Relaxed structures: amorphous Al0.5In0.5O0.91N0.39 on GaN

The learned potential PET-MAD made the insulator by melting and quenching. DFT then relaxed each cell, the stacks only partly.

A cell of the glass alone (Al28In28N22O51), relaxed in r2SCAN:
129
Lattice="12.0851 0.3184 0.376 0.3184 12.3731 0.1915 0.376 0.1915 11.9236" pbc="T T T"
In 1.813 10.037 0.217
O 5.252 2.506 0.337
O 0.392 5.523 0.439
In 9.996 9.583 0.455
Al 11.716 4.172 0.577
O 2.922 6.638 0.606
O 4.377 0.16 0.906
In 4.684 7.883 0.943
O 7.649 1.464 1.278
O 1.894 1.583 1.348
In 9.194 5.849 1.358
N 10.232 7.662 1.404
O 4.977 5.046 1.488
Al 4.303 10.877 1.495
Al 1.68 6.009 1.647
N 7.693 4.434 1.858
O 9.076 10.867 1.887
Al 10.851 1.598 2.009
In 5.75 1.267 2.088
O 11.853 3.191 2.099
N 2.509 10.888 2.157
Al 1.495 0.127 2.316
O 2.204 4.318 2.266
Al 1.36 2.768 2.65
O 5.808 7.732 2.649
O 5.547 10.46 2.631
Al 3.948 4.281 2.697
O 10.449 5.173 2.978
In 6.499 5.834 2.977
N 1.307 7.325 2.974
O 12.082 12.621 3.005
O 4.51 2.691 3.187
O 9.871 2.198 3.32
In 11.235 7.786 3.359
In 1.909 9.461 3.57
O 1.728 1.194 3.719
In 7.934 3.278 3.668
In 7.966 11.063 3.674
Al 5.512 9.137 3.76
Al 10.768 3.646 3.863
O 8.302 6.78 3.898
N 6.479 0.461 3.962
O 3.986 5.444 4.031
O 0.314 3.168 4.193
Al 9.581 5.71 4.437
N 3.794 8.79 4.477
O 9.842 8.9 4.621
Al 11.44 11.951 4.595
N 7.18 1.613 4.733
O 6.441 4.742 4.792
In 2.598 6.896 4.78
O 9.705 11.709 4.849
N 7.008 9.497 4.904
Al 0.586 1.614 4.999
In 5.1 1.93 5.076
O 10.994 6.482 5.072
Al 8.268 8.13 5.062
N 9.352 4.053 5.178
N 12.292 10.444 5.299
O 11.27 0.963 5.502
Al 4.897 5.026 5.532
In 9.032 1.126 5.796
Al 10.701 9.583 6.005
O 4.157 3.526 6.069
N 1.486 5.679 6.265
O 4.252 0.592 6.358
O 1.558 1.737 6.433
In 4.033 9.525 6.457
O 2.455 11.098 6.458
O 4.476 6.401 6.569
Al 11.764 6.532 6.639
Al 1.136 9.841 6.578
In 2.161 3.721 6.678
Al 2.577 0.317 6.802
N 8.187 7.364 6.77
O 2.231 8.452 6.825
O 11.623 8.3 6.893
In 8.633 5.123 7.012
In 7.416 10.19 7.066
N 9.576 10.037 7.525
In 6.224 7.249 7.601
O 9.55 0.854 7.806
N 10.5 5.846 7.863
In 2.692 6.478 7.862
N 5.525 9.278 7.987
O 7.092 12.102 7.971
O 6.667 5.343 8.139
O 8.214 3.332 8.18
In 5.013 0.792 8.305
In 9.979 7.993 8.363
O 2.827 0.396 8.532
O 12.446 10.431 8.505
O 2.701 4.269 8.608
Al 9.317 2.209 8.899
O 5.367 2.872 8.934
In 10.7 11.451 8.914
Al 6.825 3.918 9.106
O 10.752 3.01 9.498
In 1.061 8.641 9.549
Al 3.885 3.562 9.648
N 2.957 7.468 9.635
O 12.048 0.541 9.685
Al 1.926 11.957 9.716
In 10.933 5.307 9.804
O 2.492 10.295 9.848
In 4.45 9.219 9.918
In 7.86 12.048 9.913
N 11.479 7.458 10.208
O 8.439 1.579 10.311
O 5.917 12.634 10.426
Al 11.594 1.976 10.653
O 3.509 2.164 10.691
O 7.208 4.309 10.81
O 4.427 4.805 10.784
N 9.56 11.086 10.787
Al 3.892 6.501 10.88
O 5.44 7.386 10.93
O 0.796 2.821 10.997
Al 4.935 1.354 11.413
O 2.095 12.413 11.431
Al 2.067 1.718 11.553
N 10.431 4.746 11.791
Al 5.823 4.391 11.921
In 8.774 3.265 12.019
Al 11.963 7.542 12.042
N 4.364 9.869 12.019
N 12.59 9.355 12.063
N 10.709 1.668 12.233
In 9.506 12.625 12.369

A cell of the glass alone (Al28In28N22O51), relaxed in r2SCAN:
129
Lattice="12.2293 -0.0249 0.169 -0.0249 12.1951 0.2421 0.169 0.2421 12.0148" pbc="T T T"
Al 1.194 2.5 0.324
In 8.792 0.782 0.472
O 9.3 2.881 0.471
O 6.801 3.761 0.548
O 2.123 6.185 0.494
Al 9.772 6.912 0.577
O 11.307 10.526 0.608
N 11.933 3.565 0.817
N 4.45 11.555 1.114
O 8.524 8.072 1.218
O 5.665 8.879 1.184
Al 6.774 7.576 1.309
Al 3.942 3.457 1.366
O 8.866 5.518 1.518
N 11.457 7.002 1.472
N 10.796 0.739 1.728
Al 10.603 2.565 1.66
N 2.376 2.469 1.774
In 9.138 10.002 1.77
Al 6.695 2.802 2.007
Al 5.509 10.373 2
O 7.63 1.319 2.085
O 5.03 2.335 2.093
In 3.5 0.549 2.305
In 11.649 5.037 2.295
O 3.719 4.839 2.461
In 2.386 6.548 2.629
O 7.273 10.434 2.801
O 1.561 8.442 2.913
Al 8.048 5.542 3.056
N 6.77 6.909 3.092
O 10.498 3.451 3.192
In 11.691 8.256 3.222
O 7.181 3.991 3.286
In 11.845 11.683 3.274
N 0.899 5.326 3.529
N 10.48 9.98 3.507
In 5.203 5.663 3.64
In 7.165 0.113 3.709
In 2.119 3.503 3.652
N 1.653 11.694 3.725
N 4.813 10.13 3.791
In 2.725 9.713 4.122
N 5.009 11.612 4.103
In 6.574 8.798 4.19
O 9.11 5.499 4.451
O 3.565 6.703 4.457
O 6.297 1.718 4.769
Al 9.899 3.895 4.776
O 5.325 4.216 5.037
Al 6.954 3.322 5.08
Al 0.119 5.82 5.114
O 11.312 7.304 5.18
O 8.669 2.823 5.319
In 9.567 10.144 5.486
O 8.582 11.961 5.465
N 2.495 3.912 5.629
In 5.029 0.422 5.843
O 11.263 4.479 5.778
Al 2.848 5.733 5.806
N 8.009 8.63 5.807
In 1.496 11.853 5.897
O 1.344 6.563 6.146
In 9.269 6.859 6.067
N 2.137 9.757 6.21
N 3.057 0.838 6.501
In 0.468 8.444 6.739
Al 5.142 4.381 6.758
In 8.51 1.175 6.861
Al 2.807 2.638 6.877
O 6.86 4.115 6.873
O 11.103 9.874 6.924
O 4.119 5.792 7.079
O 5.397 10.7 7.361
N 6.513 1.041 7.597
In 6.8 8.949 7.58
O 4.366 3.103 7.675
O 0.353 12.156 7.722
In 3.589 9.495 7.813
In 10.997 4.479 7.907
N 9.325 5.843 7.922
N 9.561 2.803 8.004
O 0.856 4.938 8.265
Al 11.258 11.01 8.293
O 1.805 2.358 8.364
In 2.354 0.33 8.547
O 11.743 7.265 8.472
In 7.991 4.176 8.627
N 5.045 8.133 8.551
Al 5.479 2.148 8.693
Al 4.297 6.459 8.718
O 1.805 8.221 8.67
Al 5.771 11.819 8.708
N 9.623 11.811 8.663
Al 1.046 6.557 9.02
In 10.5 1.486 9.221
O 4.518 0.719 9.291
N 8.08 8.674 9.332
Al 1.165 3.595 9.36
In 9.814 7.339 9.372
O 5.551 5.695 9.643
O 2.841 6.097 9.665
O 12.04 10.198 9.741
N 2.888 10.676 9.666
O 6.305 3.127 9.831
Al 1.49 9.52 9.806
O 11.657 3.474 9.974
In 8.401 10.683 10.114
O 6.261 10.935 10.114
In 6.443 7.605 10.257
O 7.877 5.044 10.511
O 0.4 6.117 10.696
O 1.985 3.77 10.93
Al 6.126 4.56 10.982
O 10.534 0.829 11.079
Al 2.928 5.285 11.231
O 10.378 8.344 11.222
In 4.344 11.348 11.177
Al 11.549 4.67 11.293
O 10.119 5.696 11.398
O 0.963 8.828 11.351
Al 11.571 9.594 11.362
O 1.064 1.145 11.676
O 4.402 4.466 11.8
Al 0.78 7.226 12.034
Al 8.624 4.668 12.082
O 6.503 6.71 12.068
Al 11.786 0.334 12.175
O 8.473 11.271 12.152

A cell of the glass alone (Al28In28N22O51), relaxed in r2SCAN:
129
Lattice="11.8616 -0.0142 -0.2294 -0.0142 12.098 0.0755 -0.2294 0.0755 12.2811" pbc="T T T"
In 5.99 1.48 -0.047
Al 9.747 11.424 -0.046
In 8.956 7.878 0.141
O 8.715 9.966 0.115
In 6.548 10.239 0.239
In 0.489 3.284 0.311
O 7.266 5.316 0.315
Al 3.852 4.372 0.441
Al 6.006 6.602 0.47
O 7.752 2.519 0.602
O 10.319 2.704 0.589
O 11.712 5.149 0.627
O 5.293 3.454 0.776
O 1.133 1.419 0.869
O 6.958 12.042 1.083
Al 6.956 3.868 1.354
N 10.023 0.054 1.533
O 4.94 9.815 1.588
In 3.04 1.152 1.667
In 1.989 6.637 1.77
O 2.827 4.702 1.855
O 0.476 9.663 1.909
In 2.738 10.17 1.996
Al 10.128 1.814 2.114
O 5.84 7.028 2.142
N 9.682 7.422 2.141
In 10.707 5.52 2.423
O 3.151 8.207 2.611
Al 4.902 8.407 2.643
In 0.022 11.718 2.612
In 8.202 11.59 2.676
O 11.562 2.351 2.984
N 7.187 3.783 3.126
In 11.55 8.386 3.081
N 2.036 11.862 3.128
N 4.197 2.102 3.151
N 0.709 6.582 3.396
O 8.937 1.434 3.538
Al 5.539 3.354 3.748
In 2.922 3.808 3.7
Al 8.843 7.929 3.793
N 8.27 9.719 3.791
O 6.385 11.641 3.897
Al 5.153 0.744 4.245
O 4.707 4.84 4.238
Al 7.772 2.543 4.332
O 5.521 8.628 4.279
O 10.884 11.284 4.255
N 10.859 4.71 4.442
In 6.005 6.412 4.635
Al 6.611 10.014 4.595
Al 0.009 3.13 4.77
N 8.002 6.739 4.864
N 10.47 8.471 4.91
Al 9.712 10.154 4.912
Al 0.587 5.716 4.985
In 2.044 0.492 5.091
N 6.087 2.126 5.068
O 4.087 11.699 5.112
N 1.619 4.166 5.254
In 10.1 0.795 5.394
In 9.207 5.246 5.624
O 8.814 2.888 5.704
N 0.149 1.637 5.877
O 3.324 1.985 6.003
O 9.122 11.132 6.283
O 6.706 9.893 6.379
O 0.467 6.687 6.478
Al 11.272 8.094 6.508
Al 5.197 2.328 6.709
Al 2.674 3.437 6.702
O 5.537 6.77 6.842
O 2.001 11.409 6.882
In 4.093 11.284 7.1
O 4.375 3.9 7.171
Al 5.899 8.476 7.19
Al 8.417 3.064 7.426
O 4.293 9.245 7.408
O 6.779 2.558 7.749
N 8.885 4.896 7.718
Al 7.928 10.385 7.725
O 4.935 0.864 7.843
O 10.106 7.733 7.801
O 0.018 9.508 7.799
In 0.188 1.924 8.005
N 9.902 2.132 8.204
N 1.594 3.505 8.167
In 1.224 5.758 8.211
Al 1.134 10.827 8.252
In 5.008 5.409 8.449
O 7.519 11.965 8.439
In 8.295 6.835 8.637
N 7.09 8.646 8.621
Al 3.247 8.748 8.721
Al 6.408 1.123 8.808
O 1.976 7.588 8.815
Al 10.614 9.088 8.825
O 9.418 10.326 8.816
In 9.536 0.266 9.122
O 0.286 12.124 9.129
In 10.285 4.082 9.185
O 2.535 10.289 9.237
O 3.119 5.197 9.501
O 6.627 5.644 9.705
O 4.408 7.92 9.799
Al 1.676 3.807 10.039
N 0.186 5.094 9.965
Al 5.985 8.73 10.138
O 6.393 1.778 10.363
O 11.134 8.542 10.362
O 0.472 2.422 10.555
O 8.753 3.775 10.642
N 5.547 10.468 10.579
N 9.096 6.591 10.825
In 2.82 6.831 10.792
Al 7.809 5.241 10.967
O 9.044 0.76 11.097
In 11.287 6.496 11.096
In 3.68 11.015 11.113
In 0.746 0.437 11.278
O 11.035 11.146 11.437
Al 8.782 2.393 11.718
O 2.334 3.856 11.695
O 6.494 8.031 11.813
In 0.49 9.434 11.994
N 1.312 7.421 12.128
O 3.862 0.785 12.2
O 4.223 6.047 12.211
N 1.961 10.902 12.21

A cell of the glass alone (Al28In28N22O51), relaxed in r2SCAN:
129
Lattice="11.9879 -0.2181 -0.1606 -0.2181 11.9138 0.0761 -0.1606 0.0761 12.0312" pbc="T T T"
In 3.423 5.582 0.044
In 7.711 9.595 -0.035
In 0.166 6.362 0.109
O 11.082 11.293 0.215
Al 0.85 11.839 0.327
O 3.137 3.566 0.423
In 4.521 2.06 0.654
In 10.551 1.436 0.801
O 0.889 1.607 0.848
O 5.412 5.551 0.776
O 6.707 7.846 0.794
N 3.68 9.419 0.838
Al 10.674 9.609 0.813
N 8.408 1.745 1.019
Al 1.535 3.249 1.047
O 10.363 6.189 0.961
N 2.023 6.808 0.99
In 9.03 4.458 1.194
N 6.144 10.551 1.349
O 10.711 3.473 1.646
Al 5.408 8.851 1.597
N 9.049 10.111 1.691
O 5.876 2.98 1.83
O 1.445 11.049 1.789
In 7.72 11.723 2.015
O 3.469 1.219 2.175
Al 5.978 4.645 2.212
O 11.231 8.661 2.22
Al 10.506 7.106 2.433
Al 2.744 10.004 2.374
O 1.354 3.533 2.768
N 7.751 4.593 2.915
In 1.327 0.749 3.042
O 11.293 1.388 2.958
In 7.553 2.35 3.081
Al 11.642 3.138 3.066
In 1.809 6.809 3.11
O 5.071 8.016 3.111
O 8.975 7.216 3.225
O 1.998 8.831 3.5
O 11.704 6.552 3.606
In 8.578 9.381 3.572
O 3.762 10.861 3.613
Al 4.144 0.746 3.728
O 5.136 5.079 3.723
N 8.661 0.569 3.866
O 11.664 11.125 4.021
Al 8.282 5.898 4.139
Al 10.501 0.336 4.212
N 5.777 1.476 4.345
Al 5.434 6.746 4.272
In -0.081 9.278 4.371
N 2.558 1.175 4.756
N 11.678 3.492 4.822
In 4.583 9.399 4.948
N 6.686 9.831 4.916
O 1.88 5.773 4.963
O 7.02 6.745 5.042
In 5.386 3.354 5.206
In 1.916 3.224 5.253
In 7.212 0.01 5.371
O 9.335 5.301 5.416
In 11.555 5.487 5.401
N 9.747 9.305 5.408
O 4.267 7.193 5.478
O 10.777 0.774 5.911
Al 3.227 5.928 6.096
In 7.843 8.575 6.179
In 1.833 11.476 6.175
Al 11.215 2.443 6.264
N 3.708 4.08 6.296
N 0.674 9.589 6.292
O 7.214 3.361 6.492
O 3.544 10.279 6.546
Al 8.621 4.438 6.772
In 10.93 10.471 6.942
O 0.86 2.838 7.117
O 9.952 3.29 7.22
O 11.703 6.437 7.25
N 7.48 0.284 7.42
O 2.681 6.524 7.667
In 1.278 8.163 7.705
Al 7.081 2.023 7.78
N 1.172 0.104 7.925
Al 4.071 3.39 7.984
O 8.177 5.621 8.028
O 5.336 2.157 8.108
O 7.737 8.746 8.207
O 4.954 8.737 8.277
Al 3.693 9.934 8.278
Al 1.331 1.814 8.459
In 6.649 10.641 8.819
O 3.032 2.214 8.871
Al 11.053 6.222 8.861
O 4.641 4.752 8.951
Al 8.082 7.193 8.953
O 4.376 11.38 9.009
N 11.117 10.05 9.137
Al 3.301 5.915 9.18
N 2.147 9.388 9.244
Al 4.433 1.143 9.317
In 9.956 2.895 9.296
N 7.761 2.831 9.356
O 9.771 7.304 9.372
Al 0.958 10.855 9.396
O 11.072 4.647 9.579
In 6.816 4.701 9.582
O 0.313 2.525 9.692
Al 5.274 8.02 9.822
O 2.096 5.047 10.056
N 6.646 6.811 10.075
O 0.134 7.317 10.148
Al 0.644 4.116 10.279
Al 10.855 8.533 10.273
In 9.807 11.292 10.252
O 3.833 7.071 10.428
N 7.747 11.316 10.548
O 9.969 1.466 10.737
O 5.696 9.498 10.664
O 1.523 11.551 10.917
N 5.159 1.159 11.033
In 7.487 1.431 11.04
In 2.072 8.815 11.431
O 9.545 9.08 11.384
O 7.663 5.038 11.698
In 4.637 11.031 11.775
Al 6.597 6.443 11.906
O -0.027 9.093 11.895
O 0.409 4.337 11.999

A cell of the glass alone (Al28In28N22O51), relaxed in r2SCAN:
129
Lattice="12.2132 -0.1358 0.1593 -0.1358 11.8369 -0.1479 0.1593 -0.1479 12.1399" pbc="T T T"
In 5.332 9.876 0
O 10.444 10.884 0.145
Al 10.49 0.861 0.214
Al 3.399 3.06 0.25
O 9.696 6.994 0.216
Al 1.022 1.695 0.441
N 6.723 6.163 0.555
O 8.836 1.362 0.723
O 3.341 8.326 0.656
N 5.124 3.336 0.925
Al 7.157 7.897 1.002
In 1.221 8.301 0.974
N 6.909 11.132 0.987
N 2.534 1.967 1.445
O 11.683 1.354 1.475
In 8.872 10.435 1.548
In 2.811 11.732 1.614
O 5.76 8.694 1.72
O 8.712 4.136 1.787
O 11.328 8.617 1.763
Al 10.001 7.521 1.854
Al 8.49 2.396 2.124
In 5.596 5.069 2.055
Al 4.192 8.067 2.139
N 1.489 10.232 2.214
N 8.434 8.408 2.279
In 4.868 2.225 2.723
O 10.515 6.089 2.709
O 1.23 7.189 2.835
In 11.708 10.356 2.847
O 4.41 6.501 2.898
In 6.272 11.474 2.943
O 7.111 1.786 3
N 10.028 11.564 3.068
Al 11.147 1.32 3.16
O 9.908 2.533 3.183
Al 9.933 4.394 3.164
N 4.403 0.246 3.408
Al 12.089 6.091 3.578
O 3.824 8.937 3.647
O 11.781 4.297 3.742
N 5.321 3.862 3.998
In 1.753 9.032 3.993
Al 7.925 8.688 4.07
O 0.173 1.65 4.299
N 7.375 10.511 4.454
O 8.911 4.677 4.59
O 12.019 9.567 4.79
Al 0.111 3.348 4.897
In 4.473 7.336 4.88
In 7.196 3.43 5.03
O 6.418 8.176 5.02
In 9.115 -0.052 5.096
O 9.293 8.353 5.093
N 11.804 6.684 5.294
In 3.87 0.003 5.439
In 3.672 3.934 5.383
Al 11 8.348 5.553
O 8.353 1.819 5.733
N 1.57 4.118 5.733
O 2.405 8.358 5.874
Al 6.423 9.787 5.884
In 10.357 5.24 6.065
N 3.694 5.96 6.233
In 1.418 6.38 6.207
O 1.93 11.035 6.222
In 0.413 0.564 6.326
O 3.979 1.897 6.265
O 10.981 3.147 6.25
O 10.588 0.419 6.508
O 4.922 10.517 6.526
O 6.639 4.503 6.741
Al 9.572 2.134 7.004
O 10.805 8.727 7.235
Al 2.141 9.478 7.216
O 7.318 9.661 7.323
In 8.68 8.157 7.491
N 9.315 6.189 7.616
In 5.058 5.672 7.777
In 1.196 3.871 7.883
Al 7.876 5.054 7.899
O 12.029 5.295 7.852
N 1.315 1.726 8.019
O 8.974 3.63 7.98
O 1.087 8.323 8.113
In 3.509 1.861 8.319
O 3.54 3.951 8.442
Al 4.869 10.486 8.369
O 9.123 1.198 8.456
O 3.194 9.879 8.593
N 6.77 6.298 8.793
Al 11.613 8.741 8.765
Al 10.627 5.777 8.858
O 4.729 0.327 9.064
In 9.72 11.343 9.216
O 9.033 9.135 9.319
N 11.668 10.452 9.432
O 1.617 5.06 9.741
O 5.793 9.786 9.682
In 0.411 1.003 9.774
O 11.316 7.228 9.755
In 9.541 2.825 9.91
O 3.836 6.499 9.859
In 1.798 7.263 9.887
Al 7.516 9.549 10.049
Al 3.548 4.71 10.123
O 5.277 4.307 10.497
N 10.288 4.858 10.459
N 10.702 1.236 10.647
O 8.053 11.168 10.571
In 6.023 6.359 10.712
In 2.52 10.359 10.676
Al 4.763 0.665 10.818
O 3.728 2.075 10.779
O 7.866 3.372 11.119
N 1.065 8.879 11.112
Al 12.017 10.237 11.247
O 6.319 1.303 11.302
Al 11.124 6.304 11.289
Al 6.174 3.107 11.427
Al 1.188 4.561 11.424
N 1.161 -0.022 11.513
O 0.795 2.892 11.515
O 7.151 8.473 11.477
O 2.92 4.482 11.842
N 4.062 11.176 11.824
O 0.439 6.081 11.945
Al 7.646 0.366 11.988
In 8.711 5.013 12.068

A cell of the glass alone (Al28In28N22O51), relaxed in r2SCAN:
129
Lattice="12.2475 -0.0868 0.0992 -0.0868 12.0187 -0.019 0.0992 -0.019 11.9134" pbc="T T T"
O 4.37 1.288 0.214
In 6.495 7.326 0.208
N 10.552 7.682 0.294
In 0.176 8.935 0.307
In 10.241 2.641 0.543
Al 3.716 2.938 0.518
Al 10.843 11.673 0.514
O 2.075 2.165 0.591
N 5.241 8.896 0.638
O 5.775 5.381 0.782
Al 8.186 11.609 0.784
Al 0.838 3.401 0.861
In 2.507 6.439 1.102
N 2.221 8.528 1.124
In 7.653 4.568 1.342
O 11.877 10.58 1.286
O 9.604 0.7 1.37
O 8.103 6.62 1.62
Al 9.836 7.008 1.838
O 11.817 2.65 1.935
N 1.36 4.858 1.883
O 10.563 5.387 2.038
N 4.22 3.299 2.236
O 9.021 3.348 2.25
In 5.824 9.942 2.303
O 7.703 10.91 2.264
Al 5.038 4.968 2.37
In 5.125 1.408 2.575
Al 12.177 5.652 2.733
O 0.166 7.458 2.994
N 3.727 6.018 3.117
In 1.969 8.735 3.186
O 6.561 4.909 3.256
O 11.584 0.33 3.422
In 9.106 1.121 3.447
O 9.732 7.498 3.529
O 6.943 8.617 3.465
N 4.871 11.478 3.454
N 6.977 1.747 3.557
Al 11.964 1.989 3.572
In 2.59 4.174 3.605
Al 10.042 4.219 3.583
In 7.7 6.699 3.878
O 1.292 2.503 4.136
O 10.459 9.785 4.141
O 10.44 2.591 4.232
O 11.605 4.937 4.223
Al 11.279 8.222 4.284
In 8.445 9.775 4.263
O 0.595 9.74 4.396
Al 11.668 10.988 4.406
In 7.154 3.462 4.73
O 8.811 4.945 4.75
In 6.532 0.119 4.942
In 4.216 6.85 5.044
N 3.023 8.63 5.029
N 8.55 11.771 5.009
In 3.781 10.617 5.105
O 2.376 0.11 5.29
O 3.517 3.156 5.398
O 6.271 6.866 5.399
Al 2.307 1.901 5.454
Al 11.896 5.577 5.828
O 1.288 5.266 6.008
N 11.646 7.458 5.991
O 8.461 8.643 6.105
O 11.605 11.68 6.08
O 5.551 10.419 6.229
O 8.487 2.868 6.391
O 6.112 3.862 6.465
In 1.335 8.619 6.486
O 5.624 0.971 6.647
Al 1.025 11.964 6.588
Al 4.414 3.982 6.715
Al 7.178 7.599 6.67
Al 8.941 4.571 6.827
O 10.751 4.688 6.844
N 3.9 5.731 6.845
In 9.6 -0.009 6.86
O 1.54 1.641 7.037
In 9.982 7.585 7.321
Al 2.141 5.692 7.444
N 8.273 6.244 7.5
N 1.396 10.53 7.625
Al 5.826 11.488 7.624
In 6.94 2.23 7.659
N 7.755 0.057 8.082
N 2.129 7.415 8.137
O 6.268 7.901 8.171
O 4.097 3.279 8.336
Al 10.952 4.158 8.534
In 4.334 7.17 8.459
O 9.164 3.922 8.696
O 10.773 -0.048 8.801
In 2.047 2.588 8.83
O 1.691 4.632 8.845
O 11.841 2.671 8.922
O 10.148 9.013 8.852
Al 7.194 6.562 9.02
In 11.892 10.158 8.963
N 4.812 11.385 9.12
O 5.703 5.637 9.448
In 2.792 10.789 9.356
N 11.392 5.662 9.464
Al 5.084 3.973 9.705
Al 11.134 1.377 9.817
N 6.576 2.777 9.758
Al 1.873 7.91 9.882
In 8.549 11.797 9.891
O 2.288 0.891 9.999
Al 8.366 3.175 10.064
Al 0.664 5.208 10.218
O 3.551 8.463 10.287
N 0.922 9.431 10.262
In 5.644 0.827 10.41
O 9.463 1.812 10.385
N 8.069 7.114 10.564
In 9.985 5.995 10.892
In 9.404 8.81 10.866
O 3.95 3.88 11.032
O 1.617 6.5 10.992
O 11.662 0.951 11.437
O 0.138 3.955 11.358
O 8.916 4.115 11.513
N 9.48 10.779 11.488
O 7.242 0.26 11.602
Al 2.775 0.639 11.678
O 3.071 10.954 11.685
Al 3.669 9.281 11.911
